Relaxed crystal structures

TiTaSbO6 (Cc), relaxed in r2SCAN:
{"group": "Cc", "cell": {"a": 16.61, "b": 4.847, "c": 5.517, "beta": 91.8}, "sites": [["Ti", "4a", 0.3265, 0.7338, 0.327], ["Ta", "4a", 0.1739, 0.7602, 0.6722], ["Sb", "4a", 0.4949, 0.7995, 0.745], ["O", "4a", 0.3569, 0.4626, 0.5777], ["O", "4a", 0.2769, 0.9451, 0.6594], ["O", "4a", 0.4284, 0.9155, 0.4133], ["O", "4a", 0.1323, 0.0426, 0.4312], ["O", "4a", 0.2146, 0.562, 0.3537], ["O", "4a", 0.0654, 0.5807, 0.5853]]}
